Relaxed surfaces of Pt2Se3 (R-3m)

Miller indices refer to the conventional cell with roughly a = 3.8 Å, c = 51.3 Å. A slab's termination, or an adsorbate's site, needn't be the most stable one. Unless it was free, the lattice is the bulk crystal's, which may come from another functional.

A (0001) slab with CO added as an adsorbate (COPt12Se18), relaxed in r2SCAN with the first 15 atoms held:
32
Lattice="0 6.4786 0 -5.6106 3.2393 0 0 0 28.3219" pbc="T T F"
Se 0 0 5.633
Se -1.87 3.239 5.633
Se -3.74 6.479 5.633
Pt -3.74 2.16 6.936
Pt 0 2.16 6.936
Pt -1.87 5.399 6.936
Se -1.87 1.08 8.229
Se -3.74 4.319 8.229
Se 0 4.319 8.229
Se 0 0 10.968
Se -1.87 3.239 10.968
Se -3.74 6.479 10.968
Pt -3.74 2.16 12.104
Pt 0 2.16 12.104
Pt -1.87 5.399 12.104
Pt -1.87 1.08 13.723
Pt -3.74 4.319 13.723
Pt 0 4.319 13.723
Se 0 0 14.86
Se -1.87 3.239 14.86
Se -3.74 6.479 14.86
Se -3.741 2.161 17.604
Se -0.001 2.159 17.604
Se -1.872 5.398 17.604
Pt -1.871 1.081 18.895
Pt -3.741 4.319 18.898
Pt -0.001 4.319 18.895
Se -1.87 3.239 20.2
Se -3.741 6.48 20.199
Se -0.003 6.478 20.198
C -4.256 4.599 23.434
O -5.149 5.115 23.889

A (0001) slab with CH3 added as an adsorbate (CH3Pt12Se18), relaxed in r2SCAN with the first 15 atoms held:
34
Lattice="0 6.4786 0 -5.6106 3.2393 0 0 0 28.3219" pbc="T T F"
Se 0 0 5.633
Se -1.87 3.239 5.633
Se -3.74 6.479 5.633
Pt -3.74 2.16 6.936
Pt 0 2.16 6.936
Pt -1.87 5.399 6.936
Se -1.87 1.08 8.229
Se -3.74 4.319 8.229
Se 0 4.319 8.229
Se 0 0 10.968
Se -1.87 3.239 10.968
Se -3.74 6.479 10.968
Pt -3.74 2.16 12.104
Pt 0 2.16 12.104
Pt -1.87 5.399 12.104
Pt -1.873 1.082 13.717
Pt -3.738 4.321 13.717
Pt 0 4.316 13.717
Se 0 0 14.871
Se -1.87 3.24 14.865
Se -3.741 6.479 14.865
Se -3.746 2.163 17.451
Se -0.002 2.157 17.451
Se -1.868 5.403 17.451
Pt -1.906 1.101 18.778
Pt -3.708 4.341 18.778
Pt -0.002 4.282 18.778
Se -0.002 0.002 19.961
Se -1.872 3.241 20.105
Se -3.742 6.48 20.105
C -0.006 0.007 21.927
H -0.053 1.044 22.247
H -0.88 5.928 22.249
H -4.696 2.769 22.252
